Relaxed structures from a DFT study of Cl on O's site in a stack of monoclinic HfO2(010) between W(110) electrodes with 5.6 more O per nm²

They can include metastable forms and reference structures, such as a clean host or a free molecule. Learned potentials proposed many of the starting structures, and made any amorphous part.

A periodic cell (Hf56O124W75), relaxed in r2SCAN:
255
Lattice="10.59 0 0 -1.6816 10.0883 0 -0.566 0.2273 30.3975" pbc="T T T"
W 2.543 0.906 0.027
W 10.495 0.094 0.109
W 2.698 3.525 0.051
W 0.294 5.52 0.069
W 3.09 8.84 0.057
W 6.428 0.479 2.13
W 6.68 3.164 2.15
W 6.913 5.854 2.146
W 4.477 7.886 2.132
W 9.13 1.149 2.193
W 1.254 1.832 2.243
W 3.997 2.493 2.216
W 9.385 3.829 2.178
W 1.497 4.505 2.225
W 4.217 5.186 2.181
W -0.974 6.539 2.181
W 1.728 7.19 2.23
W 7.184 8.547 2.16
W -0.689 9.225 2.223
W 2.027 9.884 2.186
W 10.359 0.129 4.429
W 2.481 0.814 4.44
W 5.197 1.488 4.393
W 7.9 2.147 4.414
W 0.014 2.826 4.413
W 2.749 3.502 4.425
W 5.452 4.172 4.417
W 8.158 4.841 4.41
W 0.263 5.504 4.444
W 3.005 6.191 4.398
W 5.698 6.858 4.401
W 8.416 7.532 4.403
W 0.536 8.209 4.425
W 3.266 8.891 4.408
W 5.96 9.546 4.405
W 9.144 1.136 6.649
W 1.25 1.824 6.626
W 6.658 3.142 6.639
W 1.487 4.504 6.606
W 6.954 5.836 6.614
W 1.79 7.218 6.609
W 7.211 8.53 6.642
W 2.082 9.912 6.622
W 6.432 0.45 6.668
W 3.958 2.506 6.671
W 9.37 3.818 6.678
W 4.219 5.177 6.668
W -0.962 6.517 6.68
W 4.475 7.857 6.662
W -0.693 9.202 6.676
W 0.731 8.287 8.705
W 10.409 0.137 8.828
W 2.465 0.788 8.844
W 8.154 4.727 8.825
W 0.309 5.552 8.81
W 5.756 6.862 8.77
W 5.991 9.545 8.791
W 5.165 1.498 8.877
W 7.878 2.063 8.851
W 0.021 2.832 8.908
W 2.586 3.52 8.871
W 5.472 4.227 8.87
W 2.86 6.167 8.882
W 8.318 7.485 9.026
W 3.225 8.947 8.982
O -0.242 7.08 10.067
O -0.768 4.519 10.213
O 5.033 8.249 10.155
O 5.122 2.888 10.387
O 5.511 5.587 10.461
O 5.212 0.303 10.634
O 7.861 0.744 10.588
O 7.756 3.384 10.55
O 8.576 9.041 10.647
O -0.292 1.615 10.686
O 2.929 6.447 10.757
O 2.534 0.791 10.86
O 2.801 3.539 10.861
O 7.97 6.651 11.079
Hf 6.495 2.043 11.565
Hf 1.408 2.246 11.636
Hf 5.966 7.127 11.744
Hf -0.783 7.83 11.838
Hf 9.274 0.213 12.006
Hf 8.351 4.768 12.032
Hf 3.04 5.058 12.186
Hf 2.227 10.05 12.15
O 6.054 8.958 12.688
O 6.692 3.798 12.756
O 1.368 3.918 12.813
O 0.593 8.914 12.771
O 5.323 1.245 13.125
O -0.828 6.248 13.085
O 4.601 6.308 13.076
O 0.102 1.231 13.181
O 7.995 1.36 13.207
O 2.713 1.306 13.303
O 7.157 6.201 13.321
O 8.617 8.772 13.33
O 1.921 6.266 13.394
O 9.361 3.818 13.486
O 3.277 8.85 13.463
O 4.06 3.858 13.566
Hf 4.96 9.945 14.191
Hf 5.756 4.882 14.25
Hf 0.471 4.974 14.256
Hf -0.356 10.01 14.315
Hf 4.024 2.167 14.72
Hf 9.314 2.167 14.702
Hf 8.432 7.127 14.739
Hf 3.178 7.205 14.696
O -0.411 8.228 15.336
O 4.965 8.241 15.303
O 0.448 3.208 15.364
O 5.765 3.179 15.373
O 7.899 0.747 15.698
O -0.052 0.734 15.783
O 5.256 0.728 15.769
O 2.593 0.754 15.762
O -0.937 5.794 15.782
O 1.71 5.79 15.818
O 4.385 5.807 15.777
O 7.025 5.785 15.781
O 2.26 8.262 16.145
O 7.556 8.261 16.131
O 3.106 3.208 16.186
O 8.402 3.201 16.168
Hf 6.68 2.118 16.842
Hf 5.817 7.185 16.842
Hf 1.373 2.167 16.861
Hf 0.524 7.194 16.856
Hf 8.398 4.92 17.304
Hf 3.109 4.951 17.285
Hf 2.291 9.982 17.28
Hf 7.573 9.975 17.283
O 6.683 3.862 17.948
O 0.551 8.932 17.936
O 5.837 8.929 17.922
O 1.39 3.881 17.958
O 0.096 1.27 18.305
O 5.397 1.271 18.3
O -0.755 6.313 18.301
O 4.544 6.323 18.297
O 2.748 1.284 18.382
O 8.045 1.27 18.383
O 1.895 6.342 18.396
O 7.188 6.328 18.391
O 4.035 3.885 18.76
O 9.326 3.87 18.764
O 3.2 8.926 18.757
O 8.481 8.92 18.755
Hf 0.47 4.926 19.441
Hf 5.766 4.924 19.436
Hf -0.359 9.977 19.434
Hf 4.937 9.976 19.438
Hf 4.027 2.147 19.862
Hf 9.325 2.142 19.882
Hf 3.186 7.197 19.864
Hf 8.48 7.193 19.873
O 0.465 3.184 20.521
O 5.762 3.194 20.534
O -0.365 8.239 20.514
O 4.94 8.244 20.52
O 2.609 0.739 20.881
O 7.905 0.745 20.907
O 1.761 5.803 20.874
O 7.056 5.81 20.893
O -0.042 0.752 20.999
O 5.259 0.757 20.977
O -0.882 5.8 20.963
O 4.415 5.81 20.959
O 3.098 3.193 21.307
O 8.4 3.197 21.329
O 2.281 8.252 21.338
O 7.595 8.249 21.368
Hf 1.39 2.12 22.024
Hf 6.687 2.135 22.03
Hf 0.557 7.184 22.009
Hf 5.858 7.206 22.021
Hf 3.137 4.93 22.415
Hf 8.431 4.936 22.451
Hf 2.314 9.977 22.46
Hf 7.589 9.973 22.494
O 1.412 3.868 23.07
O 6.709 3.869 23.114
O 0.564 8.913 23.138
O 5.857 8.927 23.147
O 0.111 1.238 23.549
O 2.765 1.283 23.486
O 5.416 1.268 23.516
O -0.729 6.34 23.472
O 1.94 6.334 23.481
O 4.586 6.34 23.474
O 8.049 1.272 23.569
O 7.231 6.333 23.551
O 4.078 3.891 23.849
O 9.342 3.857 23.87
O 3.232 8.918 23.929
O 8.478 8.91 23.998
Hf 0.5 4.928 24.536
Hf 5.81 4.957 24.566
Hf -0.358 9.913 24.605
Hf 4.934 9.952 24.657
Hf 3.981 2.186 24.998
Hf 3.255 7.162 25.024
Hf 9.278 2.156 25.071
Hf 8.518 7.171 25.111
O 0.392 3.218 25.635
O 5.629 3.313 25.748
O 4.941 8.241 25.798
O -0.386 8.265 25.837
O 2.554 0.777 25.947
O 1.855 5.771 25.922
O 7.141 5.77 26.039
O 7.833 0.772 26.099
O -0.799 5.778 26.061
O 4.495 5.805 26.122
O 5.191 0.891 26.269
O 2.949 3.226 26.342
O 8.205 3.261 26.362
O 2.268 8.316 26.381
O -0.178 0.852 26.469
O 7.501 8.263 26.564
Hf 0.774 7.015 27.13
Hf 6.575 2.343 27.241
Hf 5.959 6.992 27.201
Hf 1.232 2.34 27.276
Hf 2.049 10.008 27.432
Hf 3.505 4.708 27.684
Hf 8.858 4.769 27.698
Hf 7.372 9.957 27.654
O -0.509 3.161 28.274
O 2.319 1.043 28.432
O 2.452 6.352 28.383
O 4.815 3.04 28.531
O 1.924 3.793 28.485
O -0.215 5.924 28.473
O 7.511 1.056 28.626
O 7.68 6.343 28.626
O 1.035 8.568 28.6
O 7.308 3.711 28.7
O 5.082 5.774 28.676
O 5.798 8.451 28.692
O -1.794 9.026 28.992
O 3.406 10.245 29.013
W 4.636 1.773 30.342
W -0.502 2.992 30.267
W 4.859 4.389 30.337
W 7.888 7.672 30.33
W -0.078 8.476 30.318
W 5.458 9.814 30.27
W 7.465 2.354 30.363
W 7.611 5.046 30.36
W 2.419 6.425 30.367
W 5.141 7.112 30.388
